Relaxed structures: R-3m PdCoO2(01-15) on R-3m Bi2Se3(0001)

3 cells of PdCoO2(01-15) on 4 of Bi2Se3(0001), with [31-4-1] along [1-210]; the film is strained by +0.1% and −1.8% in the plane and +0.7% along its normal. The learned potential PET-MAD placed the film on the substrate, for up to three pairs of terminations. DFT then relaxed up to 6 Å on each side of the interface, with the rest of the substrate held and the rest of the film rigid, and the same atoms of each slab alone.

The strained slab of R-3m PdCoO2(01-15) alone (18 Co, 36 O and 18 Pd atoms), relaxed in r2SCAN+rVV10:
72
Lattice="8.2951 0 0 -4.1476 7.1838 0 0 0 25.6" pbc="T T F"
Pd -0.971 1.832 7.257
Pd -2.352 4.225 7.258
Pd -3.733 6.618 7.258
O 2.246 2.081 7.963
O 0.864 4.476 7.963
O -0.519 6.871 7.963
O 5.772 0.924 8.231
Co 3.96 1.475 8.173
O 4.39 3.318 8.231
Co 2.578 3.869 8.173
O 3.007 5.713 8.231
Co 1.195 6.264 8.173
Pd 0.89 1.302 9.157
Pd -0.492 3.697 9.156
Pd -1.875 6.091 9.156
O 4.155 1.588 10.012
O 2.772 3.983 10.012
O 1.39 6.377 10.012
Co 5.939 1.022 10.13
Co 4.556 3.417 10.13
Co 3.174 5.811 10.13
O 7.73 0.46 10.269
O 6.348 2.854 10.268
O 4.965 5.249 10.268
Pd 2.743 0.774 11.154
Pd 1.361 3.168 11.154
Pd -0.022 5.563 11.154
O 6.056 1.09 12.025
O 4.674 3.484 12.025
O 3.291 5.879 12.025
Co 7.842 0.525 12.158
Co 6.46 2.919 12.157
Co 5.078 5.314 12.157
O -0.048 2.354 12.294
O -1.431 4.749 12.293
O -2.813 7.144 12.294
Pd 4.64 0.273 13.175
Pd 3.258 2.668 13.175
Pd 1.875 5.062 13.175
O -0.333 0.594 14.045
O -1.715 2.989 14.045
O -3.098 5.383 14.045
Co 1.456 0.03 14.191
Co 0.074 2.424 14.191
Co -1.309 4.819 14.191
O 1.85 1.854 14.321
O 0.467 4.249 14.321
O -0.915 6.643 14.321
Pd 5.165 2.174 15.177
Pd 3.783 4.569 15.177
Pd 2.4 6.964 15.177
O 1.565 0.095 16.089
O 0.183 2.49 16.089
O -1.2 4.885 16.089
Co 1.969 1.925 16.229
Co 0.587 4.32 16.229
Co -0.796 6.714 16.229
O 3.748 1.357 16.312
O 2.365 3.752 16.312
O 0.983 6.147 16.312
Pd 7.014 1.645 17.177
Pd 5.632 4.04 17.177
Pd 4.249 6.434 17.177
Co 3.948 1.474 18.127
O 2.17 2.044 18.088
Co 2.566 3.869 18.127
O 0.788 4.438 18.088
Co 1.183 6.263 18.127
O -0.595 6.833 18.088
O 5.663 0.868 18.357
O 4.281 3.263 18.357
O 2.898 5.657 18.357

The interface (24 Bi, 18 Co, 36 O, 18 Pd and 36 Se atoms), relaxed in r2SCAN+rVV10:
132
Lattice="8.2951 0 0 -4.1476 7.1838 0 0 0 53.76" pbc="T T F"
Se 0.008 0.007 7.103
Se 4.156 0.007 7.103
Se -2.066 3.599 7.103
Se 2.082 3.599 7.103
Bi 2.08 1.204 8.642
Bi 6.228 1.204 8.642
Bi 0.006 4.795 8.642
Bi 4.154 4.795 8.642
Se 0.005 2.398 10.578
Se 4.153 2.398 10.578
Se -2.069 5.99 10.578
Se 2.079 5.99 10.578
Bi 0 0 12.497
Bi 4.148 0 12.497
Bi -2.074 3.592 12.497
Bi 2.074 3.592 12.497
Se 2.074 1.197 14.056
Se 6.221 1.197 14.056
Se 0 4.789 14.056
Se 4.148 4.789 14.056
Se 0 2.395 16.802
Se 4.148 2.395 16.802
Se -2.074 5.986 16.802
Se 2.074 5.986 16.802
Bi 0 0 18.361
Bi 4.148 0 18.361
Bi -2.074 3.592 18.361
Bi 2.074 3.592 18.361
Se 2.074 1.197 20.297
Se 6.221 1.197 20.297
Se 0 4.789 20.297
Se 4.148 4.789 20.297
Bi 0 2.395 22.232
Bi 4.148 2.395 22.232
Bi -2.074 5.986 22.232
Bi 2.074 5.986 22.232
Se 0 0 23.791
Se 4.148 0 23.791
Se -2.074 3.592 23.791
Se 2.074 3.592 23.791
Se 2.074 1.197 26.537
Se 6.221 1.197 26.537
Se 0 4.789 26.537
Se 4.148 4.789 26.537
Bi 0 2.395 28.096
Bi 4.148 2.395 28.096
Bi -2.074 5.986 28.096
Bi 2.074 5.986 28.096
Se 4.189 0.064 30.026
Se 6.187 3.523 30.026
Se 2.062 3.598 30.012
Se -4.136 7.177 30.054
Bi -0.124 4.86 31.86
Bi 2.118 1.189 31.983
Bi 6.127 1.251 32.034
Bi 4.176 4.753 31.983
Se 0.089 2.526 33.361
Se 2.004 5.843 33.361
Se 4.13 2.404 33.639
Se -2.123 6.014 33.595
O -0.067 4.83 35.585
O 5.455 0.086 35.671
O 6.803 2.422 35.672
Co 0.276 3.007 35.733
Co 1.683 5.445 35.733
O 2.067 3.599 35.833
Co 7.182 0.646 35.854
O 0.688 1.182 35.877
O 3.47 6.001 35.877
Pd 4.078 0.843 36.806
Pd 5.459 3.235 36.806
Pd -1.431 5.618 36.752
O 0.42 2.958 37.606
O 1.799 5.346 37.606
O 7.348 0.55 37.664
Co 0.83 1.123 37.727
Co 2.198 3.523 37.698
Co 3.592 5.908 37.727
O 2.608 1.694 37.862
O 3.987 4.083 37.862
O -2.905 6.47 37.859
Pd 5.926 1.371 38.775
Pd -0.984 3.77 38.751
Pd 0.393 6.156 38.751
O 0.937 1.06 39.631
O 2.311 3.458 39.617
O 3.701 5.848 39.63
Co 2.715 1.631 39.746
Co 4.095 4.022 39.746
Co -2.809 6.414 39.746
O 4.505 2.191 39.888
O -2.404 4.582 39.886
O -1.02 6.979 39.886
Pd -0.482 1.879 40.761
Pd 0.901 4.273 40.761
Pd 2.283 6.668 40.761
O 2.838 1.558 41.637
O 4.22 3.952 41.637
O -2.692 6.347 41.637
Co 4.625 2.121 41.773
Co -2.287 4.515 41.773
Co -0.905 6.91 41.773
O 5.027 0.293 41.918
O 6.41 2.688 41.918
O -0.503 5.082 41.918
Pd 1.425 2.376 42.771
Pd 2.808 4.77 42.771
Pd -4.105 7.165 42.771
O 4.737 2.059 43.66
O -2.175 4.453 43.66
O -0.793 6.848 43.66
Co 5.143 0.228 43.809
Co 6.525 2.622 43.809
Co -0.387 5.017 43.809
O 6.932 0.792 43.933
O 0.02 3.186 43.933
O 1.402 5.581 43.933
Pd 1.895 0.508 44.763
Pd 3.277 2.902 44.763
Pd 4.66 5.297 44.763
O 5.314 0.131 45.71
O 6.696 2.525 45.71
O -0.216 4.92 45.71
Co 7.129 0.678 45.777
Co 0.216 3.073 45.777
Co 1.599 5.467 45.777
O 0.551 1.283 45.994
O 1.934 3.677 45.994
O 3.316 6.072 45.994
Pd 3.759 1.029 46.664
Pd 5.141 3.423 46.664
Pd -1.772 5.818 46.664

The strained slab of R-3m PdCoO2(01-15) alone (18 Co, 36 O and 18 Pd atoms), relaxed in r2SCAN+rVV10:
72
Lattice="8.2951 0 0 -4.1476 7.1838 0 0 0 25.6" pbc="T T F"
O 5.461 0.045 7.29
O 6.843 2.44 7.29
O -0.069 4.834 7.29
Co 7.179 0.65 7.49
O 0.667 1.216 7.531
Co 0.266 3.044 7.49
O 2.05 3.611 7.531
Co 1.648 5.439 7.49
O 3.432 6.005 7.531
Pd 4.099 0.831 8.448
Pd 5.481 3.226 8.448
Pd -1.431 5.62 8.448
O 7.353 0.549 9.309
O 0.441 2.944 9.309
O 1.823 5.338 9.309
Co 0.843 1.115 9.391
Co 2.226 3.509 9.391
Co 3.608 5.904 9.391
O 2.632 1.679 9.533
O 4.014 4.074 9.533
O -2.898 6.468 9.533
Pd 5.941 1.365 10.438
Pd -0.972 3.759 10.438
Pd 0.411 6.154 10.438
O 0.955 1.051 11.298
O 2.338 3.445 11.298
O 3.72 5.84 11.298
Co 2.737 1.618 11.421
Co 4.12 4.013 11.421
Co -2.793 6.407 11.421
O 4.527 2.181 11.563
O -2.386 4.576 11.563
O -1.003 6.97 11.563
Pd -0.458 1.868 12.437
Pd 0.924 4.262 12.437
Pd 2.307 6.657 12.437
O 2.861 1.547 13.313
O 4.244 3.941 13.313
O -2.669 6.336 13.313
Co 4.649 2.11 13.45
Co -2.263 4.504 13.45
Co -0.881 6.899 13.45
O 5.051 0.282 13.595
O 6.434 2.676 13.595
O -0.479 5.071 13.595
Pd 1.449 2.365 14.447
Pd 2.832 4.759 14.447
Pd -4.081 7.154 14.447
O 4.761 2.048 15.337
O -2.151 4.442 15.337
O -0.769 6.837 15.337
Co 5.167 0.217 15.485
Co 6.549 2.611 15.485
Co -0.364 5.006 15.485
O 6.956 0.78 15.61
O 0.043 3.175 15.61
O 1.426 5.57 15.61
Pd 1.918 0.497 16.439
Pd 3.301 2.891 16.439
Pd 4.683 5.286 16.439
O 5.338 0.12 17.387
O 6.72 2.514 17.387
O -0.193 4.909 17.387
Co 7.153 0.667 17.454
Co 0.24 3.062 17.454
Co 1.623 5.456 17.454
O 0.575 1.272 17.671
O 1.957 3.666 17.671
O 3.34 6.061 17.671
Pd 3.782 1.017 18.341
Pd 5.165 3.412 18.341
Pd -1.748 5.807 18.341
